Relaxed crystal structures

Ba2Ag4O3 (P63/mmc), relaxed in r2SCAN:
{"group": "P6_3/mmc", "cell": {"a": 7.015, "c": 8.259}, "sites": [["Ag", "2a", 0, 0, 0], ["Ag", "6h", 0.1387, 0.2774, 0.25], ["Ba", "4f", "1/3", "2/3", 0.5384], ["O", "6h", 0.5025, 0.005, 0.25]]}

Ba2Ag4O3 (Immm), relaxed in r2SCAN:
{"group": "Immm", "cell": {"a": 4.244, "b": 3.714, "c": 42.028}, "sites": [["Ag", "2b", 0, 0.5, 0.5], ["Ag", "2d", 0.5, 0, 0.5], ["Ag", "4i", 0, 0, 0.0587], ["Ag", "4i", 0, 0, 0.4535], ["O", "4i", 0, 0, 0.1146], ["Ba", "4i", 0, 0, 0.3788], ["Ag", "4i", 0, 0, 0.168], ["O", "4j", 0.5, 0, 0.1675], ["O", "4i", 0, 0, 0.2205], ["Ba", "4i", 0, 0, 0.2833]]}

Ba2AgO3 (Immm), no spin, relaxed in r2SCAN:
{"group": "Immm", "cell": {"a": 4.305, "b": 3.748, "c": 13.519}, "sites": [["Ag", "2a", 0, 0, 0], ["O", "2b", 0.5, 0, 0], ["O", "4i", 0, 0, 0.1577], ["Ba", "4i", 0, 0, 0.3527]]}

Ba2Ag4O3 (Cmcm), relaxed in r2SCAN:
{"group": "Cmcm", "cell": {"a": 3.669, "b": 43.399, "c": 4.281}, "sites": [["Ag", "4c", 0, 0.0276, 0.75], ["Ag", "4c", 0.5, 0.0234, 0.25], ["Ag", "4c", 0, 0.0708, 0.25], ["O", "4c", 0, 0.1208, 0.25], ["Ba", "4c", 0.5, 0.1239, 0.75], ["Ag", "4c", 0, 0.1713, 0.25], ["O", "4c", 0, 0.1696, 0.75], ["O", "4c", 0, 0.2215, 0.25], ["Ba", "4c", 0.5, 0.2176, 0.75]]}

Ba2Ag4O3 (R-3m), relaxed in r2SCAN:
{"group": "R-3m", "cell": {"a": 4.345, "c": 35.072}, "sites": [["O", "3a", 0, 0, 0], ["O", "6c", 0, 0, 0.4018], ["Ba", "6c", 0, 0, 0.2905], ["Ag", "6c", 0, 0, 0.4597], ["Ag", "6c", 0, 0, 0.1752]]}

Ba2Ag4O3 (C2/m), relaxed in r2SCAN:
{"group": "I2/m", "cell": {"a": 4.009, "b": 3.941, "c": 41.579, "beta": 90.52}, "sites": [["Ag", "2a", 0, 0, 0], ["Ag", "2c", 0.5, 0.5, 0], ["Ag", "4i", 0.5009, 0, 0.0524], ["Ag", "4i", -0.0148, 0.5, 0.0502], ["Ag", "4i", 0.0063, 0, 0.1008], ["O", "4i", 0.3948, 0.5, 0.0872], ["O", "4i", -0.0168, 0, 0.1535], ["Ba", "4i", 0.4965, 0.5, 0.1497], ["O", "4i", 0.4943, 0.5, 0.2166], ["Ba", "4i", -0.0017, 0, 0.2173]]}

Ba2Ag4O3 (Cmmm), relaxed in r2SCAN:
{"group": "Cmmm", "cell": {"a": 14.313, "b": 13.605, "c": 3.684}, "sites": [["Ag", "2a", 0, 0, 0], ["Ag", "2b", 0.5, 0, 0], ["Ag", "8p", 0.3538, 0.1265, 0], ["Ag", "4j", 0, 0.3555, 0.5], ["Ba", "8q", 0.1438, 0.1481, 0.5], ["O", "4g", 0.1426, 0, 0], ["O", "4i", 0, 0.1495, 0], ["O", "4e", 0.25, 0.25, 0]]}

Ba2Ag4O3 (Immm), relaxed in r2SCAN:
{"group": "Immm", "cell": {"a": 4.288, "b": 3.756, "c": 162.753}, "sites": [["Ag", "2a", 0, 0, 0], ["Ag", "2c", 0.5, 0.5, 0], ["Ag", "4j", 0.5, 0, 0.0131], ["Ag", "4j", 0.5, 0, 0.4868], ["Ag", "4i", 0, 0, 0.0263], ["Ag", "4i", 0, 0, 0.4737], ["Ag", "4j", 0.5, 0, 0.0394], ["Ag", "4j", 0.5, 0, 0.4605], ["Ag", "4i", 0, 0, 0.0526], ["Ag", "4i", 0, 0, 0.4474], ["Ag", "4j", 0.5, 0, 0.0662], ["Ag", "4j", 0.5, 0, 0.4346], ["Ag", "4i", 0, 0, 0.0777], ["O", "4i", 0, 0, 0.0911], ["Ba", "4i", 0, 0, 0.4081], ["Ag", "4i", 0, 0, 0.1045], ["O", "4j", 0.5, 0, 0.104], ["O", "4i", 0, 0, 0.1178], ["Ba", "4i", 0, 0, 0.3833], ["Ag", "4i", 0, 0, 0.3539], ["O", "4j", 0.5, 0, 0.3539], ["O", "4i", 0, 0, 0.367], ["O", "4i", 0, 0, 0.3408], ["Ba", "4i", 0, 0, 0.1338], ["Ba", "4i", 0, 0, 0.1583], ["Ag", "4i", 0, 0, 0.1876], ["O", "4j", 0.5, 0, 0.1876], ["O", "4i", 0, 0, 0.1745], ["O", "4i", 0, 0, 0.2008], ["Ba", "4i", 0, 0, 0.3246], ["Ba", "4i", 0, 0, 0.3001], ["Ag", "4i", 0, 0, 0.2708], ["O", "4j", 0.5, 0, 0.2708], ["O", "4i", 0, 0, 0.2839], ["O", "4i", 0, 0, 0.2577], ["Ba", "4i", 0, 0, 0.217], ["Ba", "4i", 0, 0, 0.2415]]}

Ba2Ag4O3 (Cmcm), relaxed in r2SCAN:
{"group": "Cmcm", "cell": {"a": 4.019, "b": 46.909, "c": 3.823}, "sites": [["Ag", "4c", 0, 0.022, 0.25], ["Ag", "4c", 0, 0.4763, 0.25], ["Ag", "4c", 0, 0.8209, 0.25], ["Ag", "4c", 0, 0.9321, 0.25], ["Ba", "4c", 0, 0.6188, 0.25], ["Ba", "4c", 0, 0.7204, 0.25], ["O", "4c", 0, 0.4172, 0.25], ["O", "4c", 0, 0.7756, 0.25], ["O", "4c", 0, 0.8625, 0.25]]}

Ba2Ag4O3 (Cmcm), relaxed in r2SCAN:
{"group": "Cmcm", "cell": {"a": 3.81, "b": 81.907, "c": 4.209}, "sites": [["Ag", "4c", 0, 0.0131, 0.25], ["Ag", "4c", 0, 0.0649, 0.25], ["Ag", "4c", 0, 0.4343, 0.25], ["Ag", "4c", 0, 0.4869, 0.25], ["Ag", "4c", 0, 0.5395, 0.25], ["Ag", "4c", 0, 0.5915, 0.25], ["Ag", "4c", 0, 0.8244, 0.25], ["Ag", "4c", 0, 0.9607, 0.25], ["Ba", "4c", 0, 0.6507, 0.25], ["Ba", "4c", 0, 0.6999, 0.25], ["Ba", "4c", 0, 0.7664, 0.25], ["Ba", "4c", 0, 0.8836, 0.25], ["O", "4c", 0, 0.176, 0.25], ["O", "4c", 0, 0.4071, 0.25], ["O", "4c", 0, 0.6198, 0.25], ["O", "4c", 0, 0.7335, 0.25], ["O", "4c", 0, 0.7984, 0.25], ["O", "4c", 0, 0.85, 0.25]]}

Ba2Ag4O3 (Cmcm), no spin, relaxed in r2SCAN:
{"group": "Cmcm", "cell": {"a": 3.803, "b": 161.12, "c": 4.253}, "sites": [["Ag", "4c", 0, 0.0066, 0.25], ["Ag", "4c", 0, 0.4934, 0.25], ["Ag", "4c", 0, 0.5198, 0.25], ["Ag", "4c", 0, 0.9802, 0.25], ["Ag", "4c", 0, 0.033, 0.25], ["Ag", "4c", 0, 0.467, 0.25], ["Ag", "4c", 0, 0.5462, 0.25], ["Ag", "4c", 0, 0.9538, 0.25], ["Ag", "4c", 0, 0.0594, 0.25], ["Ag", "4c", 0, 0.4406, 0.25], ["Ag", "4c", 0, 0.5723, 0.25], ["Ag", "4c", 0, 0.9273, 0.25], ["Ag", "4c", 0, 0.0858, 0.25], ["Ag", "4c", 0, 0.3717, 0.25], ["Ag", "4c", 0, 0.1703, 0.25], ["Ag", "4c", 0, 0.2878, 0.25], ["Ba", "4c", 0, 0.4017, 0.25], ["Ba", "4c", 0, 0.1158, 0.25], ["Ba", "4c", 0, 0.1406, 0.25], ["Ba", "4c", 0, 0.3421, 0.25], ["Ba", "4c", 0, 0.3174, 0.25], ["Ba", "4c", 0, 0.1999, 0.25], ["Ba", "4c", 0, 0.2246, 0.25], ["Ba", "4c", 0, 0.2583, 0.25], ["O", "4c", 0, 0.9136, 0.25], ["O", "4c", 0, 0.1, 0.25], ["O", "4c", 0, 0.3847, 0.25], ["O", "4c", 0, 0.6285, 0.25], ["O", "4c", 0, 0.3585, 0.25], ["O", "4c", 0, 0.157, 0.25], ["O", "4c", 0, 0.8298, 0.25], ["O", "4c", 0, 0.1836, 0.25], ["O", "4c", 0, 0.3011, 0.25], ["O", "4c", 0, 0.7123, 0.25], ["O", "4c", 0, 0.2745, 0.25], ["O", "4c", 0, 0.2416, 0.25]]}
